Relaxed point defects in Bi2Mg4O9 (P-3c1)

Each is one defect in a periodic cell, named by the atoms that it adds and removes. Nearby atoms may have rearranged, and its site needn't be the most stable one. Unless it was free, the lattice is the bulk crystal's, which may come from another functional.

Cu in place of one Mg atom (Bi16CuMg31O72, charge +3), loosely relaxed in r2SCAN:
120
Lattice="10.5745 0 0 5.2872 9.1578 0 0 0 14.2295" pbc="T T T"
Cu 10.572 3.054 0.083
Mg 5.285 3.045 0.258
Mg 7.939 7.633 0.26
Mg 13.213 7.639 0.257
O 11.52 1.667 1.051
O 8.898 2.928 1.052
O 11.305 4.572 1.059
O 3.363 0.16 1.219
O 8.666 0.158 1.199
O 6.388 1.589 1.223
O 3.463 2.847 1.2
O 6.057 4.714 1.194
O 3.7 6.135 1.191
O 9.022 6.153 1.2
O 11.403 7.416 1.22
O 6.106 7.467 1.191
Bi 5.287 -0.001 2.014
Bi 2.664 4.551 2.022
Bi 7.946 4.61 2.026
Bi 15.828 9.156 2.021
Mg 2.706 1.541 2.74
Mg 7.914 1.464 2.744
Mg 5.288 6.106 2.697
Mg 10.533 6.147 2.735
O 1.561 0.042 3.515
O 9.782 1.373 3.544
O 1.853 3.205 3.545
O 7.187 3.204 3.519
O 9.518 4.578 3.544
O 12.402 5.911 3.517
O 4.539 1.369 3.568
O 4.217 4.571 3.564
O 7.152 5.946 3.565
O 9.764 7.822 3.566
O 15.07 7.801 3.564
O 12.135 9.121 3.568
Mg 5.307 3.056 4.459
Mg 10.576 3.052 4.456
Mg 7.919 7.648 4.458
Mg 13.212 7.613 4.458
Bi 10.559 0.008 5.136
Bi 2.644 4.561 5.136
Bi 7.947 4.589 5.134
Bi 5.287 -0.001 5.154
O 6.132 1.714 5.926
O 11.404 1.714 5.924
O 3.715 2.996 5.93
O 9.001 3.004 5.923
O 6.042 4.437 5.916
O 11.32 4.439 5.925
O 8.767 6.296 5.932
O 14.042 6.286 5.915
O 6.354 7.591 5.915
O 11.638 7.569 5.926
O 8.667 9.03 5.924
O 13.957 9.021 5.93
Mg 2.643 1.529 6.889
Mg 7.936 1.527 6.89
Mg 5.289 6.105 6.873
Mg 10.575 6.102 6.89
Mg 5.291 3.048 7.355
Mg 10.574 3.053 7.353
Mg 7.934 7.636 7.355
Mg 13.213 7.63 7.355
O 1.898 0.142 8.311
O 7.19 0.134 8.319
O 4.222 1.579 8.319
O 9.51 1.584 8.332
O 1.806 2.866 8.331
O 7.106 2.867 8.312
O 4.544 4.711 8.319
O 9.834 4.711 8.333
O 6.865 6.157 8.318
O 12.148 6.152 8.312
O 4.452 7.447 8.318
O 9.742 7.444 8.32
Bi 0.006 -0.001 9.097
Bi 5.288 0 9.115
Bi 7.927 4.576 9.102
Bi 13.217 4.585 9.099
Mg 2.651 1.512 9.78
Mg 7.915 1.528 9.78
Mg 5.287 6.106 9.776
Mg 10.583 6.12 9.781
O 9.019 0.041 10.727
O 0.8 1.354 10.701
O 6.069 1.364 10.685
O 3.384 3.211 10.729
O 8.705 3.207 10.703
O 6.344 4.57 10.68
O 11.646 4.596 10.702
O 8.744 5.905 10.732
O 14.002 5.959 10.681
O 6.091 7.789 10.68
O 11.365 7.799 10.688
O 9.002 9.153 10.687
Mg 10.577 3.054 11.444
Mg 5.26 3.032 11.57
Mg 7.963 7.619 11.574
Mg 13.213 7.665 11.572
Bi 5.287 0.001 12.233
Bi 7.871 4.554 12.219
Bi 13.228 4.642 12.224
Bi 5.338 9.118 12.22
O 4.462 1.708 13.063
O 9.767 1.78 13.079
O 6.855 2.988 13.064
O 12.078 2.994 13.083
O 4.521 4.437 13.066
O 9.877 4.388 13.081
O 7.119 6.272 13.07
O 12.38 6.306 13.066
O 9.509 7.59 13.067
O 14.8 7.605 13.067
O 7.199 9.019 13.069
O 12.467 9.021 13.063
Mg 2.674 1.516 14.009
Mg 7.906 1.506 14.012
Mg 5.288 6.106 14.014
Mg 10.572 6.138 14.013

Cu in place of one Mg atom (Bi16CuMg31O72, atomic moments summing to 1 μB), loosely relaxed in r2SCAN:
120
Lattice="10.5745 0 0 5.2872 9.1578 0 0 0 14.2295" pbc="T T T"
Mg 5.278 3.044 0.229
Mg 10.578 3.041 0.232
Mg 7.931 7.619 0.23
Mg 13.211 7.619 0.219
O 3.389 0.124 1.179
O 8.668 0.119 1.155
O 1.062 1.553 1.174
O 6.345 1.562 1.175
O 8.76 2.849 1.175
O 3.463 2.862 1.19
O 6.041 4.702 1.181
O 11.323 4.71 1.182
O 3.708 6.138 1.173
O 9.001 6.133 1.199
O 6.117 7.429 1.174
O 11.399 7.441 1.178
Bi 7.936 4.553 1.993
Bi 13.214 4.575 2.002
Bi 10.568 9.147 1.995
Bi 15.847 9.135 1.978
Mg 7.919 1.51 2.642
Mg 2.625 1.517 2.658
Mg 5.294 6.088 2.651
Mg 10.584 6.095 2.663
O 9.755 1.299 3.514
O 4.495 1.362 3.547
O 7.15 3.209 3.55
O 4.216 4.57 3.549
O 7.174 5.932 3.546
O 4.503 7.759 3.546
O 6.865 9.142 3.539
O 12.147 9.151 3.547
O 12.411 3.218 3.57
O 9.548 4.538 3.582
O 12.43 5.946 3.554
O 9.791 7.787 3.555
Mg 5.285 3.054 4.444
Mg 7.938 7.637 4.445
Mg 13.223 7.628 4.447
Cu 10.556 3.052 4.474
Bi 5.29 0.008 5.104
Bi 10.57 -0.001 5.073
Bi 7.945 4.584 5.108
Bi 13.208 4.584 5.117
O 11.394 1.761 5.85
O 6.125 1.717 5.915
O 3.718 3.013 5.916
O 9.015 3.008 5.916
O 6.048 4.449 5.916
O 8.764 6.297 5.923
O 14.053 6.295 5.921
O 6.355 7.6 5.915
O 11.645 7.604 5.931
O 8.681 9.032 5.918
O 13.976 9.026 5.919
O 11.389 4.512 6.051
Mg 2.652 1.546 6.862
Mg 7.937 1.521 6.874
Mg 5.289 6.115 6.869
Mg 10.578 6.145 6.904
Mg 5.291 3.06 7.339
Mg 10.587 3.079 7.343
Mg 7.927 7.645 7.34
Mg 13.225 7.638 7.345
O 7.186 0.147 8.298
O 1.881 0.158 8.266
O 4.226 1.578 8.291
O 9.519 1.582 8.283
O 1.82 2.87 8.3
O 7.112 2.884 8.283
O 4.534 4.724 8.29
O 9.821 4.731 8.304
O 6.864 6.161 8.294
O 12.154 6.192 8.338
O 4.462 7.456 8.294
O 9.736 7.464 8.304
Bi 5.29 0.01 9.112
Bi 10.573 0.008 9.107
Bi 7.929 4.591 9.113
Bi 13.212 4.591 9.106
Mg 2.644 1.534 9.764
Mg 7.931 1.535 9.767
Mg 5.283 6.11 9.766
Mg 10.572 6.112 9.787
O 3.707 0.005 10.665
O 8.997 0.004 10.66
O 0.789 1.365 10.662
O 6.074 1.37 10.665
O 3.431 3.219 10.661
O 8.718 3.217 10.664
O 6.352 4.581 10.663
O 11.639 4.578 10.669
O 3.433 5.944 10.668
O 8.716 5.946 10.673
O 6.078 7.796 10.659
O 11.357 7.801 10.67
Mg 5.283 3.053 11.56
Mg 10.574 3.051 11.562
Mg 7.929 7.631 11.564
Mg 13.215 7.631 11.555
Bi 2.643 4.574 12.216
Bi 7.929 4.573 12.22
Bi 5.286 9.154 12.215
Bi 10.567 9.155 12.222
O 4.451 1.705 13.036
O 9.745 1.704 13.031
O 6.861 3.001 13.035
O 12.151 3.003 13.035
O 4.535 4.434 13.036
O 9.82 4.435 13.042
O 7.102 6.278 13.039
O 12.386 6.281 13.032
O 9.505 7.579 13.039
O 14.795 7.58 13.028
O 7.177 9.012 13.035
O 12.462 9.014 13.028
Mg 2.637 1.518 13.991
Mg 7.927 1.514 13.979
Mg 5.284 6.096 13.983
Mg 10.575 6.097 13.99

Cu in place of one Mg atom (Bi16CuMg31O72, charge +2, atomic moments summing to 0.9 μB), loosely relaxed in r2SCAN:
120
Lattice="10.5745 0 0 5.2872 9.1578 0 0 0 14.2295" pbc="T T T"
Cu 10.576 3.057 0.105
Mg 5.291 3.043 0.248
Mg 7.934 7.634 0.243
Mg 13.218 7.639 0.248
O 1.009 1.612 1.112
O 8.921 2.924 1.056
O 11.311 4.62 1.087
O 3.385 0.146 1.205
O 8.677 0.155 1.19
O 6.397 1.589 1.212
O 3.473 2.852 1.19
O 6.064 4.709 1.182
O 3.705 6.133 1.181
O 9.018 6.159 1.187
O 11.405 7.427 1.203
O 6.111 7.455 1.186
Bi 5.295 0.002 2.011
Bi 2.657 4.554 2.01
Bi 7.954 4.607 2.01
Bi 15.849 9.155 2.014
Mg 2.678 1.531 2.706
Mg 7.929 1.463 2.723
Mg 5.291 6.104 2.681
Mg 10.553 6.135 2.705
O 1.57 0.02 3.531
O 9.787 1.369 3.545
O 1.855 3.206 3.544
O 7.191 3.201 3.507
O 9.52 4.578 3.54
O 12.414 5.918 3.521
O 4.526 1.367 3.555
O 4.221 4.57 3.553
O 7.155 5.94 3.556
O 9.775 7.809 3.559
O 15.072 7.795 3.556
O 12.144 9.126 3.562
Mg 10.579 3.048 4.449
Mg 5.305 3.052 4.445
Mg 7.925 7.642 4.454
Mg 13.217 7.612 4.455
Bi 10.568 0.001 5.12
Bi 2.647 4.564 5.12
Bi 7.944 4.586 5.123
Bi 10.574 9.153 5.132
O 6.128 1.711 5.913
O 11.403 1.709 5.921
O 3.714 2.996 5.923
O 9 3.003 5.915
O 6.041 4.436 5.906
O 11.324 4.438 5.919
O 8.767 6.293 5.924
O 14.043 6.281 5.916
O 6.354 7.586 5.916
O 11.64 7.572 5.921
O 8.673 9.026 5.924
O 13.963 9.019 5.924
Mg 2.642 1.527 6.881
Mg 7.933 1.525 6.879
Mg 5.287 6.104 6.87
Mg 10.576 6.102 6.882
Mg 5.288 3.048 7.344
Mg 10.573 3.052 7.346
Mg 7.93 7.634 7.349
Mg 13.213 7.631 7.348
O 1.893 0.141 8.307
O 7.184 0.137 8.308
O 4.217 1.582 8.312
O 9.507 1.581 8.315
O 1.806 2.868 8.322
O 7.101 2.869 8.299
O 4.539 4.709 8.313
O 9.829 4.712 8.317
O 6.86 6.154 8.304
O 12.146 6.153 8.31
O 4.45 7.447 8.311
O 9.74 7.446 8.308
Bi 5.283 0.001 9.1
Bi 10.572 0.002 9.096
Bi 7.925 4.578 9.099
Bi 13.213 4.582 9.099
Mg 2.643 1.515 9.774
Mg 7.914 1.527 9.77
Mg 5.284 6.108 9.771
Mg 10.571 6.118 9.774
O 9.012 0.033 10.706
O 0.793 1.364 10.692
O 6.063 1.363 10.677
O 3.383 3.209 10.727
O 8.698 3.21 10.68
O 6.337 4.572 10.673
O 11.639 4.588 10.695
O 8.723 5.923 10.696
O 13.998 5.953 10.675
O 6.08 7.796 10.672
O 11.359 7.802 10.677
O 9.001 9.156 10.677
Mg 10.554 3.057 11.475
Mg 5.264 3.038 11.57
Mg 7.948 7.625 11.563
Mg 13.213 7.663 11.563
Bi 5.283 0.001 12.236
Bi 7.888 4.567 12.21
Bi 13.214 4.633 12.222
Bi 5.32 9.137 12.221
O 9.85 4.432 13.035
O 4.455 1.709 13.058
O 9.755 1.764 13.056
O 6.858 3 13.055
O 12.063 3.004 13.114
O 4.514 4.437 13.06
O 7.106 6.28 13.052
O 12.379 6.308 13.054
O 9.503 7.59 13.05
O 14.797 7.602 13.054
O 7.192 9.024 13.054
O 12.465 9.023 13.053
Mg 2.664 1.509 14.018
Mg 7.919 1.512 13.995
Mg 5.288 6.109 14.004
Mg 10.567 6.133 13.997

Ru in place of one Bi atom (Bi15Mg32O72Ru, charge -3, atomic moments summing to 1.9 μB), loosely relaxed in r2SCAN:
120
Lattice="10.5745 0 0 5.2872 9.1578 0 0 0 14.2295" pbc="T T T"
Mg 5.288 3.049 0.235
Mg 10.575 2.991 0.261
Mg 7.877 7.662 0.261
Mg 13.271 7.661 0.263
O 3.402 0.138 1.166
O 8.866 0.143 1.18
O 0.982 1.405 1.178
O 6.385 1.567 1.171
O 3.46 2.838 1.179
O 8.751 2.875 1.166
O 6.023 4.742 1.173
O 11.308 4.689 1.193
O 3.711 6.138 1.162
O 8.987 6.176 1.189
O 11.437 7.44 1.196
O 6.017 7.607 1.179
Bi 5.295 0.004 1.993
Bi 2.649 4.567 1.994
Bi 7.923 4.581 1.995
Ru 0 0.001 2.128
Mg 2.582 1.473 2.624
Mg 8.008 1.497 2.622
Mg 5.275 6.187 2.622
Mg 10.577 6.104 2.664
O 9.855 1.378 3.442
O 15.031 7.845 3.444
O 6.839 9.094 3.445
O 6.869 0.009 3.539
O 4.482 1.364 3.546
O 1.863 3.204 3.539
O 7.152 3.197 3.543
O 4.23 4.595 3.543
O 9.512 4.574 3.549
O 7.132 5.943 3.539
O 9.781 7.789 3.549
O 12.433 5.95 3.551
Mg 10.589 3.029 4.44
Mg 5.287 3.053 4.438
Mg 7.903 7.633 4.44
Mg 13.233 7.654 4.441
Bi 10.574 0.001 5.145
Bi 7.937 4.575 5.11
Bi 13.219 4.586 5.113
Bi 10.568 9.154 5.112
O 6.109 1.719 5.924
O 11.456 1.794 5.926
O 3.722 3.011 5.93
O 9.003 2.986 5.916
O 6.03 4.431 5.919
O 11.311 4.47 5.915
O 8.79 6.284 5.915
O 14.063 6.306 5.915
O 6.4 7.502 5.929
O 11.619 7.564 5.923
O 8.657 9.026 5.913
O 13.865 9.022 5.923
Mg 2.641 1.537 6.878
Mg 7.924 1.517 6.877
Mg 5.3 6.102 6.877
Mg 10.574 6.104 6.889
Mg 10.589 3.049 7.331
Mg 5.29 3.053 7.345
Mg 7.921 7.619 7.331
Mg 13.215 7.645 7.331
O 1.907 0.133 8.299
O 7.19 0.135 8.315
O 4.215 1.587 8.293
O 9.51 1.574 8.289
O 1.811 2.865 8.314
O 7.096 2.855 8.297
O 4.562 4.715 8.299
O 9.847 4.706 8.302
O 6.869 6.148 8.307
O 12.15 6.171 8.296
O 4.455 7.441 8.296
O 9.728 7.431 8.302
Bi 2.65 4.586 9.117
Bi 7.938 4.57 9.127
Bi 5.29 9.156 9.136
Bi 10.567 9.156 9.117
Mg 2.641 1.528 9.777
Mg 7.933 1.52 9.776
Mg 5.294 6.105 9.776
Mg 10.575 6.104 9.78
O 3.712 0.001 10.677
O 8.995 0.001 10.681
O 0.794 1.368 10.681
O 6.08 1.366 10.685
O 3.435 3.209 10.684
O 8.72 3.209 10.672
O 6.351 4.578 10.681
O 11.638 4.579 10.685
O 3.437 5.943 10.678
O 8.725 5.95 10.682
O 6.078 7.786 10.679
O 11.366 7.786 10.685
Mg 5.291 3.052 11.58
Mg 10.57 3.051 11.578
Mg 7.932 7.634 11.579
Mg 13.223 7.628 11.578
Bi 13.213 4.572 12.248
Bi 10.582 9.155 12.25
Bi 0.002 0 12.268
Bi 7.931 4.586 12.26
O 4.449 1.719 13.05
O 9.724 1.743 13.016
O 14.776 7.551 13.022
O 7.226 9.028 13.017
O 6.853 2.985 13.057
O 12.143 2.98 13.066
O 4.552 4.443 13.054
O 9.851 4.444 13.062
O 7.083 6.322 13.069
O 12.385 6.297 13.057
O 9.506 7.575 13.064
O 12.497 9.02 13.064
Mg 2.631 1.509 14.001
Mg 7.954 1.522 13.998
Mg 5.279 6.128 13.999
Mg 10.579 6.104 14.012

Ru in place of one Bi atom (Bi15Mg32O72Ru, charge -1, atomic moments summing to 2 μB), loosely relaxed in r2SCAN:
120
Lattice="10.5745 0 0 5.2872 9.1578 0 0 0 14.2295" pbc="T T T"
Mg 5.289 3.051 0.238
Mg 13.262 7.643 0.25
Mg 7.899 7.662 0.25
Mg 10.564 3.009 0.251
O 3.396 0.142 1.181
O 8.884 0.129 1.197
O 0.959 1.398 1.199
O 6.392 1.564 1.177
O 3.45 2.837 1.181
O 8.752 2.868 1.182
O 11.309 4.691 1.192
O 6.024 4.752 1.18
O 3.716 6.143 1.178
O 8.985 6.176 1.192
O 11.435 7.446 1.194
O 6.022 7.629 1.198
Bi 5.295 0.004 1.991
Bi 2.645 4.568 1.993
Bi 7.924 4.582 1.994
Ru 5.286 9.156 2.082
Mg 2.604 1.48 2.648
Mg 7.992 1.513 2.649
Mg 5.269 6.163 2.647
Mg 10.576 6.104 2.662
O 6.874 0.007 3.543
O 4.493 1.361 3.549
O 9.848 1.354 3.492
O 1.858 3.199 3.544
O 7.15 3.208 3.549
O 4.221 4.586 3.548
O 7.131 5.949 3.543
O 15.054 7.848 3.491
O 6.826 9.111 3.49
O 9.505 4.58 3.553
O 12.431 5.939 3.553
O 9.791 7.794 3.553
Mg 10.58 3.046 4.439
Mg 5.288 3.052 4.442
Mg 7.923 7.63 4.438
Mg 13.223 7.639 4.438
Bi 5.285 0 5.114
Bi 2.646 4.58 5.114
Bi 7.933 4.576 5.111
Bi 5.288 9.155 5.09
O 6.12 1.713 5.921
O 11.412 1.713 5.909
O 3.713 3.001 5.924
O 9.002 2.993 5.912
O 6.03 4.441 5.919
O 11.319 4.443 5.919
O 8.764 6.29 5.919
O 14.056 6.298 5.911
O 6.353 7.577 5.913
O 11.641 7.582 5.923
O 8.666 9.022 5.91
O 13.959 9.024 5.909
Mg 2.641 1.524 6.878
Mg 7.935 1.523 6.878
Mg 5.289 6.109 6.878
Mg 10.576 6.104 6.88
Mg 10.577 3.047 7.34
Mg 5.289 3.051 7.345
Mg 7.927 7.632 7.34
Mg 13.223 7.634 7.341
O 1.899 0.135 8.301
O 7.192 0.135 8.301
O 4.221 1.575 8.295
O 9.512 1.572 8.297
O 1.812 2.863 8.3
O 7.1 2.863 8.297
O 4.546 4.714 8.299
O 9.835 4.713 8.298
O 6.863 6.156 8.295
O 12.154 6.154 8.296
O 4.457 7.447 8.301
O 9.742 7.444 8.298
Bi 0.002 -0.001 9.128
Bi 5.291 -0.001 9.112
Bi 2.645 4.576 9.111
Bi 7.931 4.579 9.109
Mg 2.644 1.521 9.776
Mg 7.937 1.526 9.776
Mg 5.286 6.107 9.776
Mg 10.575 6.104 9.775
O 3.723 0.001 10.673
O 8.999 0.001 10.681
O 0.791 1.365 10.681
O 6.083 1.363 10.679
O 3.428 3.208 10.678
O 8.713 3.222 10.673
O 6.354 4.585 10.679
O 11.638 4.573 10.678
O 3.429 5.933 10.674
O 8.718 5.95 10.678
O 6.076 7.79 10.681
O 11.371 7.79 10.678
Mg 10.566 3.05 11.574
Mg 5.289 3.053 11.574
Mg 7.935 7.641 11.574
Mg 13.226 7.624 11.573
Bi 7.929 4.595 12.249
Bi 13.206 4.567 12.246
Bi 10.591 9.152 12.245
Bi 0.001 0 12.258
O 4.466 1.711 13.048
O 9.731 1.726 13.025
O 14.79 7.562 13.027
O 7.206 9.028 13.026
O 6.86 3.012 13.052
O 12.14 2.982 13.069
O 4.536 4.435 13.05
O 9.83 4.443 13.055
O 7.088 6.312 13.068
O 12.389 6.288 13.053
O 9.51 7.584 13.056
O 12.498 9.022 13.067
Mg 2.651 1.51 13.988
Mg 7.944 1.539 13.987
Mg 5.272 6.108 13.987
Mg 10.576 6.105 14.005

Ru in place of one Bi atom (Bi15Mg32O72Ru, charge +1, atomic moments summing to 1.9 μB), loosely relaxed in r2SCAN:
120
Lattice="10.5745 0 0 5.2872 9.1578 0 0 0 14.2295" pbc="T T T"
Mg 5.293 3.056 0.247
Mg 10.532 3.064 0.217
Mg 13.253 7.628 0.24
Mg 7.965 7.656 0.219
O 8.917 0.111 1.2
O 3.384 0.155 1.182
O 6.391 1.557 1.182
O 3.428 2.833 1.181
O 8.746 2.871 1.186
O 11.31 4.701 1.188
O 6.026 4.777 1.187
O 3.723 6.142 1.195
O 8.983 6.171 1.191
O 11.424 7.458 1.184
O 5.958 7.709 1.208
O 0.854 1.415 1.302
Bi 5.295 0.004 2.001
Bi 7.921 4.587 2.007
Bi 13.209 4.566 1.995
Ru 0.013 0.005 2.086
Mg 2.646 1.49 2.693
Mg 7.967 1.524 2.661
Mg 5.244 6.107 2.703
Mg 10.575 6.105 2.663
O 6.877 0.002 3.536
O 9.823 1.303 3.494
O 1.845 3.194 3.533
O 7.144 3.212 3.546
O 4.209 4.563 3.549
O 9.502 4.576 3.546
O 12.436 5.935 3.546
O 7.124 5.958 3.536
O 9.792 7.796 3.546
O 15.071 7.866 3.482
O 6.832 9.12 3.492
O 4.505 1.36 3.55
Mg 10.576 3.045 4.441
Mg 7.935 7.623 4.439
Mg 13.219 7.64 4.436
Mg 5.291 3.047 4.453
Bi 2.642 4.574 5.113
Bi 7.932 4.573 5.104
Bi 5.304 9.15 5.1
Bi 10.58 9.153 5.109
O 6.119 1.705 5.919
O 11.413 1.708 5.902
O 3.71 3.003 5.918
O 9.004 2.99 5.899
O 6.038 4.438 5.917
O 11.32 4.436 5.915
O 8.763 6.284 5.913
O 14.062 6.294 5.893
O 6.358 7.569 5.904
O 11.649 7.579 5.913
O 8.674 9.018 5.904
O 13.98 9.018 5.903
Mg 2.648 1.523 6.878
Mg 7.937 1.521 6.874
Mg 5.291 6.1 6.88
Mg 10.578 6.103 6.877
Mg 5.291 3.049 7.35
Mg 10.575 3.049 7.347
Mg 7.934 7.628 7.346
Mg 13.226 7.627 7.344
O 1.893 0.134 8.297
O 7.187 0.135 8.294
O 4.225 1.569 8.298
O 9.515 1.567 8.298
O 1.817 2.865 8.299
O 7.109 2.871 8.296
O 4.54 4.714 8.298
O 9.822 4.716 8.299
O 6.867 6.15 8.301
O 12.158 6.142 8.295
O 4.466 7.45 8.3
O 9.752 7.45 8.298
Bi 0.003 0 9.128
Bi 5.295 0.001 9.115
Bi 2.648 4.573 9.117
Bi 7.929 4.578 9.125
Mg 2.647 1.52 9.774
Mg 7.938 1.528 9.77
Mg 5.286 6.108 9.776
Mg 10.577 6.102 9.774
O 3.724 0.005 10.681
O 9 -0.001 10.679
O 0.793 1.361 10.687
O 6.09 1.364 10.673
O 3.424 3.204 10.683
O 8.71 3.22 10.677
O 6.349 4.59 10.683
O 11.637 4.568 10.679
O 3.431 5.927 10.676
O 8.717 5.957 10.679
O 6.079 7.796 10.69
O 11.378 7.788 10.674
Mg 10.559 3.047 11.561
Mg 5.291 3.052 11.568
Mg 7.938 7.647 11.564
Mg 13.232 7.616 11.564
Bi 10.566 0.001 12.236
Bi 7.924 4.607 12.222
Bi 13.199 4.561 12.228
Bi 10.61 9.15 12.217
O 4.504 1.7 13.045
O 9.738 1.714 13.047
O 9.817 4.453 13.044
O 9.517 7.599 13.045
O 14.8 7.571 13.038
O 6.865 3.04 13.057
O 12.139 2.981 13.081
O 4.514 4.417 13.054
O 7.091 6.317 13.08
O 12.399 6.277 13.055
O 7.164 9.041 13.094
O 12.5 9.019 13.063
Mg 2.717 1.529 13.94
Mg 7.928 1.553 13.971
Mg 5.253 6.075 13.957
Mg 10.581 6.111 13.994

Ru in place of one Bi atom (Bi15Mg32O72Ru, charge +3), loosely relaxed in r2SCAN:
120
Lattice="10.5745 0 0 5.2872 9.1578 0 0 0 14.2295" pbc="T T T"
Mg 10.515 3.112 0.191
Mg 13.2 7.544 0.193
Mg 8.019 7.65 0.19
Mg 5.291 3.049 0.257
O 3.377 0.156 1.209
O 6.419 1.543 1.195
O 3.42 2.822 1.195
O 8.753 2.839 1.208
O 11.315 4.702 1.185
O 6.03 4.78 1.198
O 3.74 6.152 1.21
O 8.995 6.164 1.187
O 11.424 7.443 1.186
O 9.014 0.045 1.274
O 0.82 1.331 1.266
O 6.023 7.787 1.254
Bi 7.931 4.592 2.007
Bi 13.206 4.563 2.008
Bi 10.595 9.147 2.008
Ru 0.006 0 2.109
Mg 2.72 1.516 2.737
Mg 7.906 1.586 2.736
Mg 5.246 6.04 2.743
Mg 10.578 6.101 2.668
O 9.83 1.286 3.47
O 1.834 3.176 3.524
O 9.494 4.575 3.549
O 12.438 5.926 3.549
O 7.13 5.975 3.526
O 9.797 7.799 3.549
O 4.551 7.861 3.472
O 12.193 9.149 3.525
O 6.779 9.156 3.464
O 4.544 1.357 3.56
O 7.128 3.247 3.56
O 4.199 4.536 3.559
Mg 5.291 3.046 4.482
Mg 10.583 3.067 4.453
Mg 7.949 7.609 4.454
Mg 13.199 7.621 4.452
Bi 2.643 4.57 5.124
Bi 7.935 4.575 5.128
Bi 10.581 9.149 5.125
Bi 5.286 9.151 5.168
O 6.121 1.702 5.924
O 11.421 1.713 5.885
O 3.71 2.999 5.924
O 9.007 2.976 5.888
O 6.038 4.438 5.923
O 11.318 4.43 5.915
O 8.763 6.292 5.915
O 14.069 6.3 5.884
O 6.359 7.562 5.886
O 11.651 7.574 5.914
O 8.657 9.022 5.884
O 13.95 9.021 5.888
Mg 2.657 1.524 6.892
Mg 7.926 1.529 6.893
Mg 5.288 6.089 6.891
Mg 10.578 6.1 6.885
Mg 5.289 3.047 7.369
Mg 10.571 3.055 7.366
Mg 7.942 7.627 7.365
Mg 13.217 7.619 7.365
O 1.886 0.132 8.297
O 7.192 0.132 8.303
O 4.223 1.563 8.302
O 9.518 1.559 8.298
O 1.813 2.859 8.304
O 7.108 2.866 8.302
O 4.537 4.714 8.301
O 9.815 4.715 8.297
O 12.158 6.134 8.295
O 6.864 6.153 8.302
O 4.467 7.455 8.296
O 9.758 7.454 8.295
Bi 5.297 0.002 9.119
Bi 2.647 4.566 9.119
Bi 7.925 4.577 9.119
Bi 5.29 9.154 9.129
Mg 2.649 1.516 9.777
Mg 7.938 1.527 9.777
Mg 5.284 6.101 9.776
Mg 10.577 6.101 9.77
O 3.723 0.006 10.691
O 0.785 1.359 10.709
O 6.096 1.36 10.683
O 3.424 3.196 10.684
O 8.708 3.213 10.691
O 6.35 4.591 10.684
O 11.637 4.568 10.675
O 3.438 5.927 10.69
O 8.718 5.951 10.674
O 6.079 7.794 10.708
O 11.377 7.786 10.674
O 14.293 9.15 10.709
Mg 10.562 3.063 11.545
Mg 7.954 7.634 11.544
Mg 13.217 7.607 11.545
Mg 5.291 3.049 11.566
Bi 13.195 4.545 12.212
Bi 7.921 4.614 12.212
Bi 10.617 9.146 12.211
Bi 5.29 9.153 12.241
O 9.81 4.445 13.038
O 12.397 6.265 13.039
O 9.527 7.595 13.038
O 4.525 1.688 13.064
O 9.738 1.661 13.146
O 12.128 2.976 13.085
O 6.852 3.066 13.064
O 4.495 4.393 13.065
O 7.094 6.32 13.088
O 14.842 7.595 13.148
O 7.152 9.049 13.146
O 12.51 9.009 13.085
Mg 2.737 1.541 13.929
Mg 7.873 1.591 13.93
Mg 5.261 6.016 13.934
Mg 10.579 6.102 13.978
